Relaxed structures: In0.625Ga0.375As0.5625P0.4375/In0.9375Ga0.0625P on InP(001)

Each layer is strained to the substrate's lattice, and an alloy is one quasirandom cell.

A superlattice of the two layers (As12Ga10In38P36), relaxed in r2SCAN:
96
Lattice="8.3226 0 0 0 8.3226 0 0 0 34.8136" pbc="T T T"
In 8.274 0.015 0.75
In 4.22 0.017 0.792
In 8.307 4.131 0.849
In 4.18 4.13 0.891
P 6.266 0.001 2.309
As 2.067 0.084 2.258
P 2.062 4.058 2.335
P 6.264 4.158 2.395
Ga 6.291 2.04 3.615
Ga 6.294 6.282 3.622
Ga 2.025 2.084 3.66
In 2.036 6.224 3.704
P 8.301 1.997 4.949
As 4.175 2.002 4.951
As 4.294 6.32 5.051
P 8.188 6.326 5.058
Ga 8.273 0.034 6.34
Ga 4.201 0.029 6.419
In 8.234 4.125 6.403
In 4.246 4.13 6.484
As 2.057 8.314 7.692
As 6.258 0.098 7.821
As 2.057 4.181 7.881
P 6.266 4.065 8.001
In 2.076 2.034 9.339
Ga 6.253 2.093 9.296
In 6.281 6.239 9.349
In 2.03 6.299 9.388
As 4.288 2.07 10.767
As 8.201 2.067 10.768
As 4.171 6.249 10.896
P 8.303 6.247 10.889
In 8.282 4.158 12.348
In 8.23 8.316 12.348
In 4.264 0.04 12.412
In 4.206 4.117 12.414
As 2.061 0.115 13.816
P 2.058 4.053 13.803
P 6.271 4.169 13.934
P 6.274 8.318 13.974
Ga 2.016 2.135 15.203
Ga 6.304 2.093 15.207
In 2.041 6.202 15.197
Ga 6.294 6.235 15.232
P 0 2.099 16.523
As 4.159 2.098 16.499
As 4.255 6.236 16.605
P 8.233 6.235 16.606
In 8.31 0.029 18.039
In 4.169 0.038 18.111
In 4.18 4.132 18.135
In 8.299 4.142 18.064
P 2.059 0.019 19.543
P 6.26 0.028 19.558
P 2.06 4.147 19.551
P 6.26 4.139 19.585
In 2.07 6.246 21.001
In 6.251 6.251 21.005
In 2.067 2.082 21.062
In 6.254 2.077 21.063
P 4.172 2.081 22.525
P 4.161 6.245 22.461
P 8.321 6.245 22.482
P 8.31 2.081 22.551
In 4.182 4.189 23.969
In 8.301 4.191 23.985
In 4.182 8.297 23.97
In 8.302 8.296 23.985
P 2.084 4.164 25.408
P 2.084 8.321 25.404
P 6.238 4.265 25.497
P 6.238 8.219 25.493
In 2.081 2.078 26.863
In 6.242 2.078 26.864
In 2.082 6.246 26.861
Ga 6.241 6.244 26.861
P 4.263 6.247 28.223
P 8.221 6.247 28.224
P 0.001 2.074 28.325
P 4.161 2.074 28.322
In 4.177 4.188 29.732
In 8.308 4.189 29.739
In 4.183 8.293 29.754
In 8.302 8.292 29.761
P 2.085 4.186 31.194
P 6.238 4.174 31.211
P 2.085 8.293 31.217
P 6.238 8.303 31.254
In 2.089 2.087 32.661
In 6.236 2.098 32.663
In 2.091 6.229 32.718
In 6.234 6.217 32.719
P 4.174 2.102 34.148
P 8.314 2.101 34.118
P 4.164 6.209 34.211
P 8.322 6.209 34.177
